Relaxed surfaces of MgZnIrSnSbO8 (P21)

Miller indices refer to the conventional cell with roughly a = 9.7 Å, b = 6.1 Å, c = 5.4 Å, beta = 99.3°. A slab's termination, or an adsorbate's site, needn't be the most stable one. Unless it was free, the lattice is the bulk crystal's, which may come from another functional.

A (100) slab with OH added as an adsorbate (1 H, 2 Ir, 2 Mg, 17 O, 2 Sb, 2 Sn and 2 Zn atoms, net moment 1 μB), relaxed in r2SCAN with the first 14 atoms held:
28
Lattice="5.3823 0 0 0 6.0937 0 0 0 22.8182" pbc="T T F"
Zn 3.789 0.016 6.592
O 4.72 1.641 6.716
O 4.763 4.477 6.701
O 1.87 6.04 6.707
O 1.982 3.09 6.811
Sn 1.058 1.504 7.82
Ir 3.755 3.067 7.797
Sb 1.049 4.585 7.804
O 0.13 3.095 8.821
O 2.792 1.617 8.95
O 2.726 4.5 8.939
O 0.202 6.035 8.856
Mg 3.805 6.091 9.833
Mg 3.062 3.045 10.485
O 4.134 1.388 11.39
O 1.25 2.972 11.398
O 4.081 4.715 11.364
O 1.394 0.03 11.509
Sb 0.46 1.545 12.521
Sn 0.447 4.518 12.502
Ir 3.128 0.004 12.552
O 4.925 0.028 13.506
O 2.2 1.438 13.532
O 2.258 4.638 13.5
O 5.026 2.983 13.568
Zn 3.131 3.065 14.451
O 3.451 2.991 16.225
H 2.663 2.992 16.776

A (100) slab (2 Ir, 2 Mg, 16 O, 2 Sb, 2 Sn and 2 Zn atoms), relaxed in r2SCAN with the first 14 atoms held:
26
Lattice="5.3823 0 0 0 6.0937 0 0 0 22.8182" pbc="T T F"
Zn 3.789 0.016 6.592
O 4.72 1.641 6.716
O 4.763 4.477 6.701
O 1.87 6.04 6.707
O 1.982 3.09 6.811
Sn 1.058 1.504 7.82
Ir 3.755 3.067 7.797
Sb 1.049 4.585 7.804
O 0.13 3.095 8.821
O 2.792 1.617 8.95
O 2.726 4.5 8.939
O 0.202 6.035 8.856
Mg 3.805 6.091 9.833
Mg 3.062 3.045 10.485
O 4.142 1.452 11.378
O 4.075 4.667 11.369
O 1.356 0.049 11.498
O 1.287 2.99 11.464
Ir 3.113 0.022 12.523
Sb 0.436 1.54 12.515
Sn 0.427 4.553 12.5
O 4.886 0.045 13.508
O 2.102 1.431 13.621
O 4.994 2.995 13.608
O 2.146 4.692 13.605
Zn 3.073 3.065 13.724

A (100) slab (2 Ir, 2 Mg, 16 O, 2 Sb, 2 Sn and 2 Zn atoms), relaxed in HSE06+D4 with the first 14 atoms held:
26
Lattice="5.3823 0 0 0 6.0937 0 0 0 22.8182" pbc="T T F"
Zn 3.789 0.016 6.592
O 4.72 1.641 6.716
O 4.763 4.477 6.701
O 1.87 6.04 6.707
O 1.982 3.09 6.811
Sn 1.058 1.504 7.82
Ir 3.755 3.067 7.797
Sb 1.049 4.585 7.804
O 0.13 3.095 8.821
O 2.792 1.617 8.95
O 2.726 4.5 8.939
O 0.202 6.035 8.856
Mg 3.805 6.091 9.833
Mg 3.062 3.045 10.485
O 4.077 4.666 11.349
O 4.146 1.451 11.358
O 1.275 2.984 11.431
O 1.357 0.05 11.471
Ir 3.116 0.021 12.482
Sb 0.44 1.535 12.469
Sn 0.432 4.552 12.452
O 4.894 0.045 13.45
O 2.152 4.683 13.537
O 2.103 1.433 13.556
O 5.006 2.99 13.551
Zn 3.085 3.061 13.695

A (100) slab with OH added as an adsorbate (1 H, 2 Ir, 2 Mg, 17 O, 2 Sb, 2 Sn and 2 Zn atoms, net moment 1 μB), relaxed in HSE06+D4 with the first 14 atoms held:
28
Lattice="5.3823 0 0 0 6.0937 0 0 0 22.8182" pbc="T T F"
Zn 3.789 0.016 6.592
O 4.72 1.641 6.716
O 4.763 4.477 6.701
O 1.87 6.04 6.707
O 1.982 3.09 6.811
Sn 1.058 1.504 7.82
Ir 3.755 3.067 7.797
Sb 1.049 4.585 7.804
O 0.13 3.095 8.821
O 2.792 1.617 8.95
O 2.726 4.5 8.939
O 0.202 6.035 8.856
Mg 3.805 6.091 9.833
Mg 3.062 3.045 10.485
O 4.085 4.725 11.344
O 4.142 1.377 11.366
O 1.246 2.969 11.366
O 1.403 0.029 11.485
Ir 3.13 0.005 12.517
Sb 0.468 1.541 12.477
Sn 0.454 4.517 12.46
O 4.93 0.03 13.445
O 2.266 4.649 13.437
O 2.208 1.438 13.463
O 5.037 2.98 13.501
Zn 3.148 3.077 14.455
O 3.484 2.979 16.209
H 2.726 3.073 16.786
